Relaxed structures from a DFT study of Mn on Ga's site at the Ga core of the 90° Shockley partial in GaAs (F-43m)

They can include metastable forms and reference structures, such as a clean host or a free molecule. Learned potentials proposed many of the starting structures, and made any amorphous part.

The defect in the dipole's cell (As288Ga287Mn, charge +2, net moment 4 μB), relaxed in r2SCAN:
576
Lattice="19.6274 -19.6999 0.0151 21.968 19.6999 -0.0305 0 0 16.0337" pbc="T T T"
As 20.428 -16.826 0.017
Ga 22.714 -15.988 0.02
As 15.679 -13.536 0.015
As 22.615 -13.535 0.011
Ga 17.999 -12.714 0.015
As 10.985 -10.251 0.027
As 17.97 -10.255 0.009
Ga 20.287 -9.437 0.005
As 20.327 -6.979 0
Ga 29.506 -6.2 0.014
Ga 8.636 -6.066 0.029
As 29.564 -3.743 0.007
As 8.504 -3.578 0.045
Ga 3.809 -2.864 0.026
Ga 1.106 0.418 0.03
Ga 14.46 0.638 -0.006
As 35.444 2.824 0.006
As 7.599 2.924 -0.006
Ga 23.481 3.715 -0.014
Ga 37.755 3.707 -0.008
As 30.604 6.107 0.032
As 16.694 6.178 -0.009
As 23.589 6.17 -0.007
Ga 19.003 6.983 -0.011
Ga 25.923 6.986 0
Ga 32.941 6.958 0.003
As 12.134 9.41 -0.016
As 19.02 9.43 -0.003
As 25.961 9.452 0
Ga 14.431 10.205 0.02
Ga 21.322 10.261 -0.008
Ga 28.292 10.28 0.015
As 21.283 12.716 -0.009
As 28.275 12.758 0.003
Ga 16.691 13.461 -0.011
Ga 23.588 13.542 -0.008
As 23.472 15.999 -0.015
Ga 18.85 16.796 -0.018
As 3.455 -0.412 0.092
Ga 7.922 0.472 0.083
Ga 30.589 3.621 0.084
As 14.406 12.642 0.065
Ga 31.875 -3.017 0.213
As 32.431 -0.628 0.724
As 34.724 -0.62 1.743
Ga 10.993 0.633 1.749
As 12.26 -3.634 1.895
As 28.793 -0.475 1.943
Ga 24.333 0.429 1.923
As 10.894 3.035 1.945
As 16.98 -16.82 2.016
Ga 19.282 -15.986 2.022
As 19.167 -13.535 2.016
As 26.031 -13.488 1.997
Ga 14.472 -12.751 2.02
Ga 21.468 -12.713 2.014
As 14.468 -10.27 2.014
As 21.438 -10.26 2.006
As 28.301 -10.245 1.988
Ga 30.613 -9.505 1.997
Ga 9.82 -9.391 2.034
Ga 16.803 -9.445 2.016
Ga 23.736 -9.429 2.006
As 30.608 -7.08 2.003
As 16.847 -6.977 2.017
As 23.77 -6.979 2
As 9.84 -6.896 2.027
Ga 19.182 -6.163 2.005
Ga 26.073 -6.172 1.996
Ga 12.204 -6.095 1.986
As 5.009 -3.663 2.046
As 19.314 -3.7 2.005
As 26.169 -3.716 1.99
Ga 35.108 -3.038 2.007
Ga 14.65 -2.918 1.982
Ga 21.65 -2.863 1.991
Ga 28.473 -2.932 2.007
As 15.085 -0.45 2.029
As 21.975 -0.414 1.972
Ga 17.453 0.414 1.987
Ga 39.272 0.429 1.975
As 4.227 2.879 2.012
As 17.697 2.865 1.987
As 24.638 2.875 1.979
Ga 34.155 3.572 2.01
Ga 20.02 3.7 1.986
Ga 27.013 3.673 1.992
Ga 6.468 3.779 1.988
Ga 13.206 3.777 2.015
As 27.09 6.142 1.999
As 34.101 6.072 1.998
As 13.251 6.204 1.989
As 20.124 6.153 1.994
Ga 29.439 6.945 2.041
Ga 8.684 7.029 1.953
Ga 15.562 6.97 2.004
Ga 22.439 6.988 1.996
As 15.574 9.406 2.019
As 22.475 9.446 1.998
As 29.466 9.434 2.019
Ga 17.868 10.232 2.003
Ga 24.792 10.273 2.001
As 17.831 12.679 2.004
As 24.767 12.735 1.998
Ga 20.118 13.518 1.996
Ga 27.087 13.574 2.009
As 20.004 15.972 1.986
Ga 22.283 16.814 1.987
As 21.96 19.27 1.992
Ga 32.893 -6.303 2.111
Ga 7.325 -2.789 2.072
Ga 4.645 0.436 2.081
As 31.709 2.772 2.137
As 32.856 -3.874 2.237
As 7.044 -0.324 2.218
Ga 31.036 0.397 2.451
As 11.732 -0.435 3.797
Ga 11.171 -2.871 3.938
As 38.076 -0.434 3.918
Ga 27.648 0.406 3.896
Ga 35.693 0.413 3.881
As 20.433 -16.826 4.025
Ga 22.718 -15.989 4.034
As 15.675 -13.548 4.019
As 22.611 -13.542 4.02
Ga 17.996 -12.724 4.018
Ga 24.895 -12.71 4.018
As 10.983 -10.267 4.032
As 17.973 -10.266 4.014
As 24.86 -10.268 4.008
Ga 27.153 -9.47 3.998
Ga 13.313 -9.417 4.021
Ga 20.289 -9.445 4.01
As 20.332 -6.987 4.004
As 27.159 -7.039 4
As 13.34 -6.936 4.012
Ga 29.469 -6.333 4.006
Ga 22.643 -6.155 4.001
Ga 15.688 -6.132 4.02
Ga 8.669 -6.022 4.036
As 29.464 -3.919 3.995
As 36.238 -3.772 4.031
As 15.795 -3.657 4.028
As 22.765 -3.7 3.993
As 8.677 -3.511 4.042
Ga 3.775 -2.876 4.037
Ga 18.169 -2.867 4.005
Ga 25.079 -2.876 3.99
As 3.444 -0.421 4.031
As 18.478 -0.415 4.033
As 25.349 -0.423 3.962
Ga 1.123 0.422 4.003
Ga 20.849 0.423 3.989
Ga 14.021 0.452 4.043
As 28.149 2.829 4.019
As 14.289 2.888 3.986
As 21.144 2.871 3.987
As 35.414 2.855 3.998
As 7.545 3.009 4.017
Ga 16.599 3.698 3.998
Ga 23.484 3.704 3.984
Ga 37.752 3.695 3.982
Ga 9.799 3.865 4.012
As 16.679 6.144 4.006
As 23.593 6.164 3.994
As 9.828 6.276 3.96
Ga 32.941 6.94 4.011
Ga 12.132 7.017 4
Ga 18.985 6.966 3.999
Ga 25.926 6.987 3.999
As 12.13 9.441 4.001
As 19.012 9.414 4.002
As 25.969 9.456 4.002
Ga 14.44 10.194 4.033
Ga 21.313 10.251 4.003
Ga 28.301 10.295 4.014
As 21.275 12.705 4
As 28.304 12.78 4.007
Ga 16.691 13.479 4.016
Ga 23.577 13.531 4
As 23.45 15.985 3.996
Ga 18.852 16.815 3.983
Ga 30.571 3.611 4.131
As 30.596 6.097 4.074
As 14.424 12.621 4.074
Ga 31.672 -3.044 4.24
Ga 8.043 0.624 4.327
As 31.156 -0.64 4.768
Ga 10.262 0.609 5.427
As 28.853 -0.623 5.755
As 34.78 -0.483 5.929
Ga 39.249 0.417 5.933
As 10.929 2.933 5.933
As 16.956 -16.829 6.021
Ga 19.265 -15.999 6.027
As 19.157 -13.546 6.025
As 26.031 -13.494 6.035
Ga 14.51 -12.716 6.027
Ga 21.461 -12.723 6.025
As 14.491 -10.251 6.019
As 21.43 -10.269 6.017
As 28.302 -10.242 6.006
Ga 30.609 -9.482 6.025
Ga 9.819 -9.404 6.036
Ga 16.819 -9.435 6.016
Ga 23.728 -9.44 6.011
As 30.606 -7.054 6.032
As 16.863 -6.974 6.007
As 23.758 -6.992 6.007
As 9.827 -6.912 6.038
Ga 19.193 -6.159 6.006
Ga 26.061 -6.201 6.006
Ga 12.177 -6.083 6.024
As 26.132 -3.756 6.002
As 4.995 -3.703 6.027
As 19.326 -3.701 5.996
As 12.226 -3.591 6.037
Ga 28.43 -3.027 5.98
Ga 21.658 -2.865 5.996
Ga 35.081 -2.946 6.017
Ga 7.301 -2.823 6.034
Ga 14.636 -2.806 6.043
As 21.97 -0.416 5.987
Ga 17.314 0.419 6.046
Ga 24.297 0.44 5.978
As 4.216 2.879 6.027
As 17.696 2.861 6.001
As 24.616 2.883 5.997
Ga 13.213 3.738 5.996
Ga 20.017 3.691 5.993
Ga 26.976 3.699 5.995
Ga 34.234 3.687 6.04
Ga 6.469 3.769 6.045
As 20.122 6.147 6.001
As 34.154 6.149 6.015
As 13.253 6.176 5.99
As 27.076 6.159 6.011
Ga 8.687 7.027 5.986
Ga 15.556 6.966 6.015
Ga 22.437 6.977 5.999
Ga 29.421 6.97 6.05
As 15.576 9.403 6.033
As 22.47 9.434 6.004
As 29.457 9.446 6.026
Ga 17.872 10.222 6.008
Ga 24.786 10.255 6.006
As 17.842 12.666 6.008
As 24.752 12.714 6.004
Ga 20.12 13.528 6.002
Ga 27.067 13.541 6.006
As 20.005 15.985 5.993
Ga 22.286 16.824 5.999
As 21.975 19.282 5.973
Ga 32.902 -6.291 6.088
As 6.736 -0.409 6.119
Ga 4.456 0.418 6.072
As 32.869 -3.858 6.17
As 14.915 -0.347 6.161
As 31.907 2.822 6.151
Ga 32.553 0.44 6.459
As 10.168 -0.402 7.694
Ga 10.811 -2.796 7.934
As 25.506 -0.419 7.919
Ga 27.901 0.42 7.887
Ga 35.932 0.389 7.886
Ga 9.852 3.786 7.948
As 20.422 -16.828 8.035
Ga 22.706 -15.992 8.038
As 15.681 -13.542 8.034
As 22.614 -13.537 8.03
Ga 18 -12.718 8.031
Ga 24.891 -12.67 8.024
As 10.982 -10.257 8.045
As 17.974 -10.259 8.023
As 24.874 -10.229 8.018
Ga 13.317 -9.43 8.023
Ga 20.29 -9.439 8.02
Ga 27.175 -9.426 8.009
As 13.36 -6.955 8.003
As 20.332 -6.98 8.013
As 27.201 -6.982 8.014
Ga 15.708 -6.154 8.01
Ga 22.646 -6.152 8.011
Ga 29.507 -6.2 8.03
Ga 8.598 -6.128 8.044
As 36.229 -3.796 8.005
As 15.838 -3.693 7.995
As 22.774 -3.692 8.001
As 29.565 -3.743 8.024
Ga 3.81 -2.87 8.044
Ga 18.197 -2.876 8
Ga 25.091 -2.86 7.999
As 18.534 -0.429 7.982
As 38.23 -0.439 7.973
Ga 1.099 0.416 8.048
Ga 20.857 0.425 7.978
As 35.443 2.823 8.023
As 7.616 2.883 8.013
As 21.144 2.871 7.999
As 28.184 2.858 7.977
As 14.361 2.998 8.002
Ga 23.477 3.711 8
Ga 37.755 3.703 8.01
Ga 16.644 3.758 8.003
As 30.601 6.105 8.049
As 9.833 6.216 7.969
As 16.713 6.189 8.014
As 23.584 6.164 8.008
Ga 12.13 6.993 7.992
Ga 19.009 6.995 8.007
Ga 25.915 6.977 8.016
Ga 32.939 6.954 8.021
As 12.133 9.418 8
As 19.026 9.439 8.015
As 25.949 9.437 8.016
Ga 14.431 10.209 8.038
Ga 21.325 10.266 8.009
Ga 28.275 10.258 8.031
As 21.284 12.719 8.008
As 28.248 12.722 8.019
Ga 16.692 13.464 8.005
Ga 23.586 13.542 8.009
As 23.474 15.997 8.002
Ga 18.85 16.797 8
As 8.501 -3.669 8.051
As 3.441 -0.419 8.11
Ga 7.881 0.404 8.103
Ga 30.587 3.62 8.1
As 14.407 12.646 8.081
Ga 31.875 -3.017 8.23
Ga 13.877 0.617 8.254
As 32.432 -0.627 8.742
Ga 11.64 0.617 9.329
As 34.724 -0.619 9.761
As 12.247 -3.572 9.871
Ga 24.341 0.431 9.931
As 10.968 2.938 9.92
As 16.979 -16.821 10.035
Ga 19.28 -15.987 10.04
As 19.166 -13.536 10.034
As 26.036 -13.5 10.01
Ga 14.472 -12.754 10.037
Ga 21.468 -12.712 10.03
As 14.471 -10.274 10.03
As 21.438 -10.259 10.024
As 28.303 -10.249 10.006
Ga 30.612 -9.502 10.013
Ga 16.806 -9.449 10.026
Ga 23.736 -9.427 10.022
As 30.607 -7.077 10.021
As 16.854 -6.982 10.019
As 23.77 -6.976 10.017
As 9.834 -6.898 10.044
Ga 19.187 -6.164 10.016
Ga 26.073 -6.168 10.014
Ga 12.185 -6.062 9.971
As 19.328 -3.703 10.005
As 26.168 -3.712 10.008
Ga 35.108 -3.037 10.025
Ga 21.659 -2.86 10.001
Ga 28.472 -2.931 10.024
Ga 14.689 -2.828 9.975
As 28.789 -0.474 9.958
As 15.221 -0.412 10.017
As 21.99 -0.412 9.969
Ga 17.51 0.417 10.009
Ga 39.275 0.428 9.998
As 4.226 2.873 10.025
As 17.725 2.87 10
As 24.64 2.877 9.994
Ga 34.154 3.572 10.028
Ga 20.03 3.705 10.005
Ga 27.013 3.674 10.009
Ga 6.472 3.762 9.983
Ga 13.207 3.834 9.968
As 27.09 6.142 10.015
As 34.1 6.072 10.017
As 13.271 6.247 10.009
As 20.133 6.157 10.01
Ga 8.689 7.023 9.964
Ga 15.577 6.993 10.015
Ga 22.442 6.991 10.013
As 15.585 9.424 10.036
As 22.476 9.447 10.015
As 29.466 9.433 10.036
Ga 17.876 10.244 10.019
Ga 24.792 10.272 10.019
As 17.836 12.689 10.022
As 24.765 12.732 10.016
Ga 20.122 13.524 10.014
Ga 27.083 13.566 10.027
As 20.007 15.976 10.004
Ga 22.286 16.815 10.004
As 21.965 19.271 10.017
Ga 9.821 -9.392 10.053
Ga 32.893 -6.301 10.128
As 5.026 -3.672 10.055
Ga 7.349 -2.807 10.103
Ga 4.63 0.427 10.098
Ga 29.439 6.945 10.059
As 7.011 -0.352 10.238
As 31.707 2.772 10.154
As 32.856 -3.872 10.255
Ga 31.033 0.398 10.467
As 11.766 -0.359 11.664
Ga 11.226 -2.777 11.948
As 38.076 -0.433 11.937
Ga 27.647 0.408 11.914
Ga 35.692 0.414 11.899
As 14.302 2.883 11.945
Ga 9.836 3.821 11.929
As 20.434 -16.825 12.043
Ga 22.719 -15.989 12.042
As 15.675 -13.548 12.037
As 22.611 -13.541 12.035
Ga 17.996 -12.722 12.035
Ga 24.896 -12.711 12.024
As 17.972 -10.264 12.029
As 24.861 -10.268 12.023
Ga 27.154 -9.47 12.012
Ga 13.311 -9.401 12.024
Ga 20.289 -9.443 12.026
As 20.331 -6.985 12.02
As 27.158 -7.039 12.018
As 13.339 -6.914 11.999
Ga 29.468 -6.332 12.024
Ga 22.642 -6.152 12.018
Ga 15.697 -6.141 12.017
As 29.462 -3.918 12.013
As 36.238 -3.77 12.048
As 15.826 -3.677 11.995
As 22.764 -3.696 12.009
Ga 3.786 -2.877 12.044
Ga 18.195 -2.873 12.006
Ga 25.078 -2.871 12.008
As 18.583 -0.428 12.019
As 25.346 -0.418 11.98
Ga 1.131 0.423 12.029
Ga 14.064 0.426 11.971
Ga 20.917 0.426 12.007
As 28.15 2.831 12.037
As 21.162 2.877 12.006
As 35.414 2.855 12.016
As 7.561 3.002 12.012
Ga 16.599 3.7 11.992
Ga 23.496 3.71 12.004
Ga 37.752 3.696 12.001
As 16.688 6.147 12.015
As 9.838 6.247 11.96
As 23.601 6.17 12.012
Ga 32.941 6.945 12.03
Ga 12.13 7.028 12.005
Ga 18.991 6.97 12.012
Ga 25.932 6.993 12.017
As 12.128 9.45 12.021
As 19.017 9.418 12.018
As 25.975 9.462 12.019
Ga 14.44 10.198 12.047
Ga 21.317 10.254 12.019
Ga 28.307 10.304 12.031
As 21.278 12.708 12.018
As 28.315 12.79 12.024
Ga 16.692 13.481 12.033
Ga 23.581 13.534 12.018
As 23.457 15.987 12.01
Ga 18.853 16.816 12
As 10.984 -10.259 12.051
Ga 8.682 -6.001 12.056
As 8.715 -3.49 12.067
As 3.456 -0.421 12.062
Ga 30.571 3.613 12.149
As 30.597 6.1 12.092
As 14.425 12.624 12.092
Ga 31.671 -3.044 12.258
Ga 8.026 0.611 12.308
As 31.154 -0.639 12.785
Ga 10.3 0.669 13.298
As 28.85 -0.623 13.773
As 34.777 -0.483 13.945
As 10.931 2.964 13.925
Ga 13.21 3.744 13.915
As 16.958 -16.828 14.039
Ga 19.268 -15.997 14.044
As 19.157 -13.543 14.043
As 26.033 -13.488 14.044
Ga 14.508 -12.707 14.041
Ga 21.461 -12.721 14.04
As 21.429 -10.267 14.034
As 14.487 -10.24 14.027
As 28.305 -10.249 14.017
Ga 30.609 -9.482 14.043
Ga 16.818 -9.433 14.032
Ga 23.727 -9.439 14.025
As 16.86 -6.974 14.02
As 23.755 -6.991 14.024
Ga 19.191 -6.161 14.023
Ga 26.059 -6.2 14.023
Ga 12.202 -6.046 14.017
As 26.128 -3.754 14.021
As 4.997 -3.691 14.041
As 19.326 -3.703 14.014
As 12.276 -3.563 14.022
Ga 28.427 -3.027 13.998
Ga 14.671 -2.908 14.019
Ga 21.661 -2.864 14.017
Ga 35.081 -2.946 14.034
As 15.09 -0.443 14.002
As 21.99 -0.416 14.022
Ga 17.463 0.421 14.01
Ga 24.311 0.442 14.007
Ga 39.249 0.418 13.952
As 4.223 2.885 14.038
As 17.705 2.87 14.004
As 24.623 2.887 14.018
Ga 20.031 3.7 14.009
Ga 26.981 3.704 14.015
Ga 6.475 3.778 14.029
As 13.257 6.18 13.996
As 20.128 6.153 14.016
As 27.082 6.165 14.029
As 34.154 6.151 14.032
Ga 8.693 7.018 13.976
Ga 15.559 6.969 14.015
Ga 22.444 6.983 14.016
As 15.577 9.405 14.048
As 22.476 9.44 14.022
As 29.465 9.459 14.043
Ga 17.874 10.222 14.022
Ga 24.794 10.262 14.023
As 17.843 12.666 14.025
As 24.762 12.722 14.021
Ga 20.121 13.528 14.019
Ga 27.081 13.553 14.022
As 20.007 15.985 14.009
Ga 22.288 16.825 14.013
As 21.976 19.283 13.993
Ga 9.826 -9.382 14.056
As 30.605 -7.054 14.052
As 9.848 -6.883 14.056
Ga 32.901 -6.291 14.106
Ga 7.312 -2.823 14.052
As 6.784 -0.401 14.149
Ga 4.486 0.431 14.097
Ga 34.234 3.689 14.057
Ga 29.426 6.978 14.068
As 32.868 -3.859 14.187
As 31.908 2.823 14.168
Ga 32.551 0.441 14.476
As 10.273 -0.338 15.694
As 25.509 -0.42 15.947
Ga 27.904 0.42 15.909
Ga 35.93 0.389 15.901
Ga 9.832 3.81 15.924
Ga 24.891 -12.669 16.037
As 24.874 -10.229 16.032
Ga 13.319 -9.421 16.036
Ga 27.176 -9.43 16.02
As 27.201 -6.985 16.028
As 13.357 -6.947 16.014
Ga 15.708 -6.167 16.032
Ga 22.643 -6.153 16.03
As 36.229 -3.798 16.021
As 15.842 -3.705 16.022
As 22.769 -3.692 16.025
Ga 18.199 -2.886 16.022
Ga 25.088 -2.861 16.02
Mn 10.884 -2.76 15.98
As 18.538 -0.435 16.018
As 38.226 -0.441 15.987
Ga 20.866 0.425 16.011
As 21.145 2.873 16.018
As 28.187 2.859 15.996
As 14.292 3.017 15.994
Ga 16.644 3.744 16.011
As 9.828 6.232 15.982
Ga 12.132 6.983 16.001
